Relaxed structures: P42/m PdS(001) on Fm-3m SnTe(100)

2 cells of PdS(001) on 4 of SnTe(100), with [1-10] along [011]; the film is strained by −1.7% and −1.7% in the plane and +2.0% along its normal. The learned potential PET-MAD placed the film on the substrate, for up to three pairs of terminations. DFT then relaxed up to 6 Å on each side of the interface, with the rest of the substrate held and the rest of the film rigid, and the same atoms of each slab alone.

The interface (56 Pd, 56 S, 28 Sn and 28 Te atoms), relaxed in r2SCAN+rVV10:
168
Lattice="8.9622 0 0 0 8.9622 0 0 0 57.6" pbc="T T F"
Te 2.231 2.232 7.027
Te 6.712 2.232 7.027
Te 2.231 6.713 7.027
Te 6.712 6.713 7.027
Sn 0 0.02 7.131
Sn 4.481 0.02 7.131
Sn 0 4.501 7.131
Sn 4.481 4.501 7.131
Sn 2.232 2.244 10.049
Sn 6.713 2.244 10.049
Sn 2.232 6.725 10.049
Sn 6.713 6.725 10.049
Te 4.465 4.472 10.114
Te 8.946 4.472 10.114
Te 4.465 8.953 10.114
Te 8.946 8.953 10.114
Sn 0 0 13.348
Sn 4.481 0 13.348
Te 2.24 2.24 13.348
Te 6.722 2.24 13.348
Sn 0 4.481 13.348
Sn 4.481 4.481 13.348
Te 2.24 6.722 13.348
Te 6.722 6.722 13.348
Te 0 0 16.517
Te 4.481 0 16.517
Sn 2.24 2.24 16.517
Sn 6.722 2.24 16.517
Te 0 4.481 16.517
Te 4.481 4.481 16.517
Sn 2.24 6.722 16.517
Sn 6.722 6.722 16.517
Sn 0 0 19.685
Sn 4.481 0 19.685
Te 2.24 2.24 19.685
Te 6.722 2.24 19.685
Sn 0 4.481 19.685
Sn 4.481 4.481 19.685
Te 2.24 6.722 19.685
Te 6.722 6.722 19.685
Sn 2.173 2.371 22.702
Sn 6.58 6.779 22.695
Te 4.457 0.024 22.755
Te 8.942 4.491 22.76
Sn 6.555 2.288 22.902
Te 4.463 4.576 22.864
Te 0.018 0.113 23.043
Sn 2.111 6.713 23.007
Te 2.979 2.162 25.755
Te 7.333 6.447 25.816
Te 6.409 1.877 25.913
Sn 0.008 0.644 26.003
Te 2.036 6.373 26.006
Sn 3.861 8.5 27.248
Sn 8.294 4.021 27.31
Sn 4.591 4.116 27.398
Pd 0.128 7.466 27.523
Pd 1.31 2.241 27.695
Pd 5.693 6.54 27.787
S 7.325 7.92 29.087
S 1.83 8.018 29.115
S 2.818 3.509 29.188
S 6.354 3.507 29.204
Pd 6.804 1.218 29.403
S 4.558 0.799 29.531
Pd 2.291 5.764 29.519
S 0.069 1.75 29.577
S 0.069 5.271 29.553
S 4.519 6.259 29.696
Pd 1.14 0.318 31.026
Pd 8.043 6.743 31.041
Pd 3.602 2.282 31.056
Pd 0.105 3.515 31.074
Pd 5.617 4.804 31.095
Pd 4.59 8.045 31.107
S 4.591 0.829 32.616
S 0.172 1.788 32.609
S 0.095 5.279 32.592
S 4.631 6.293 32.638
Pd 6.862 1.301 32.756
Pd 2.359 5.787 32.752
S 2.88 3.535 32.889
S 6.361 3.554 32.905
S 1.866 8.045 32.88
S 7.366 8.008 32.883
Pd 3.318 0.095 34.429
Pd 1.442 2.52 34.428
Pd 4.618 3.55 34.426
Pd 7.799 4.576 34.429
Pd 5.923 7.001 34.428
Pd 0.137 8.031 34.426
S 2.896 3.525 35.97
S 6.342 3.575 35.967
S 7.377 8.006 35.97
S 1.861 8.056 35.967
Pd 6.859 1.309 36.113
Pd 2.378 5.79 36.113
S 4.598 0.791 36.26
S 0.163 1.825 36.259
S 0.117 5.272 36.26
S 4.644 6.306 36.259
Pd 1.167 0.372 37.799
Pd 3.593 2.245 37.802
Pd 0.147 3.549 37.801
Pd 5.648 4.853 37.799
Pd 8.074 6.726 37.802
Pd 4.628 8.03 37.801
S 4.599 0.792 39.343
S 0.165 1.825 39.342
S 0.118 5.273 39.343
S 4.646 6.306 39.342
Pd 6.862 1.31 39.488
Pd 2.381 5.791 39.488
S 2.894 3.527 39.632
S 6.345 3.576 39.631
S 7.375 8.009 39.632
S 1.864 8.057 39.631
Pd 3.318 0.095 41.175
Pd 1.442 2.52 41.173
Pd 4.618 3.55 41.172
Pd 7.799 4.576 41.175
Pd 5.923 7.001 41.173
Pd 0.137 8.031 41.172
S 2.896 3.525 42.716
S 6.342 3.575 42.713
S 7.377 8.006 42.716
S 1.861 8.056 42.713
Pd 6.859 1.309 42.859
Pd 2.378 5.79 42.859
S 4.598 0.791 43.005
S 0.163 1.825 43.005
S 0.117 5.272 43.005
S 4.644 6.306 43.005
Pd 1.167 0.372 44.545
Pd 3.593 2.245 44.548
Pd 0.147 3.549 44.547
Pd 5.648 4.853 44.545
Pd 8.074 6.726 44.548
Pd 4.628 8.03 44.547
S 4.61 0.778 46.062
S 0.141 1.829 46.063
S 0.127 5.27 46.091
S 4.639 6.316 46.064
Pd 6.865 1.297 46.227
Pd 2.378 5.821 46.246
S 2.901 3.554 46.365
S 6.306 3.558 46.368
S 7.462 8.02 46.417
S 1.851 8.082 46.459
Pd 3.428 0.091 47.884
Pd 1.352 2.639 47.87
Pd 4.591 3.549 47.937
Pd 7.836 4.441 47.891
Pd 5.878 7.083 47.859
Pd 0.164 8.019 48.065
S 2.857 3.507 49.487
S 6.313 3.538 49.493
S 7.335 7.974 49.532
S 4.605 6.2 49.636
Pd 6.911 1.306 49.707
S 4.609 0.815 49.772
S 0.118 2.119 49.823
Pd 2.171 5.721 49.777
S 0.027 4.903 49.893
Pd 2.24 1.266 50.132
S 1.364 7.966 50.112
Pd 6.856 5.741 50.213
Pd 3.632 7.94 50.563

The strained slab of P42/m PdS(001) alone (56 Pd and 56 S atoms), relaxed in r2SCAN+rVV10:
112
Lattice="8.9622 0 0 0 8.9622 0 0 0 35.84" pbc="T T F"
Pd 0.219 7.017 6.961
Pd 2.401 1.332 7.173
S 0.185 4.727 7.236
Pd 6.92 5.688 7.247
S 3.165 3.46 7.534
S 6.125 3.558 7.594
S 7.318 8.026 7.629
Pd 6.869 1.367 7.651
Pd 2.404 5.664 7.672
S 1.99 8.039 7.755
S 4.62 0.827 7.941
S 0.204 1.763 7.898
S 4.649 6.248 7.95
Pd 0.152 3.58 9.336
Pd 3.729 2.329 9.522
Pd 5.53 4.762 9.539
Pd 8.035 6.891 9.533
Pd 4.625 8.024 9.48
Pd 1.091 0.308 9.557
S 0.071 5.298 10.906
S 4.611 0.792 11.036
S 0.152 1.915 10.983
S 4.616 6.316 11.041
Pd 6.87 1.335 11.191
Pd 2.334 5.814 11.158
S 2.879 3.561 11.315
S 6.349 3.574 11.346
S 1.858 8.069 11.347
S 7.371 8.048 11.361
Pd 3.312 0.123 12.86
Pd 1.437 2.548 12.859
Pd 4.613 3.579 12.857
Pd 7.793 4.604 12.86
Pd 5.918 7.029 12.859
Pd 0.132 8.06 12.857
S 2.891 3.554 14.401
S 6.337 3.604 14.398
S 7.372 8.035 14.401
S 1.855 8.085 14.398
Pd 6.854 1.338 14.544
Pd 2.373 5.819 14.544
S 4.593 0.82 14.691
S 0.157 1.853 14.69
S 0.112 5.301 14.691
S 4.638 6.334 14.69
Pd 1.161 0.401 16.23
Pd 3.587 2.273 16.233
Pd 0.142 3.578 16.232
Pd 5.642 4.882 16.23
Pd 8.068 6.754 16.233
Pd 4.623 8.059 16.232
S 4.593 0.82 17.774
S 0.159 1.853 17.773
S 0.112 5.301 17.774
S 4.64 6.334 17.773
Pd 6.856 1.339 17.919
Pd 2.375 5.82 17.919
S 2.889 3.556 18.063
S 6.339 3.604 18.062
S 7.37 8.037 18.063
S 1.858 8.085 18.062
Pd 3.312 0.123 19.606
Pd 1.437 2.548 19.604
Pd 4.613 3.579 19.603
Pd 7.793 4.604 19.606
Pd 5.918 7.029 19.604
Pd 0.132 8.06 19.603
S 2.891 3.554 21.147
S 6.337 3.604 21.144
S 7.372 8.035 21.147
S 1.855 8.085 21.144
Pd 6.854 1.338 21.29
Pd 2.373 5.819 21.29
S 4.593 0.82 21.436
S 0.157 1.853 21.436
S 0.112 5.301 21.436
S 4.638 6.334 21.436
Pd 1.161 0.401 22.976
Pd 3.587 2.273 22.979
Pd 0.142 3.578 22.978
Pd 5.642 4.882 22.976
Pd 8.068 6.754 22.979
Pd 4.623 8.059 22.978
S 4.605 0.807 24.493
S 0.135 1.857 24.494
S 0.121 5.299 24.522
S 4.633 6.344 24.495
Pd 6.86 1.325 24.658
Pd 2.372 5.849 24.677
S 2.895 3.582 24.796
S 6.301 3.586 24.799
S 7.457 8.049 24.848
S 1.845 8.111 24.89
Pd 3.422 0.119 26.315
Pd 1.346 2.667 26.301
Pd 7.83 4.47 26.322
Pd 5.872 7.111 26.29
Pd 4.586 3.577 26.368
Pd 0.158 8.048 26.496
S 2.852 3.535 27.918
S 6.308 3.566 27.924
S 7.33 8.002 27.963
Pd 6.906 1.334 28.137
S 4.599 6.228 28.067
S 4.603 0.843 28.203
Pd 2.166 5.749 28.208
S 0.112 2.147 28.254
S 0.022 4.931 28.324
S 1.359 7.994 28.543
Pd 2.235 1.295 28.563
Pd 6.85 5.77 28.644
Pd 3.627 7.968 28.994
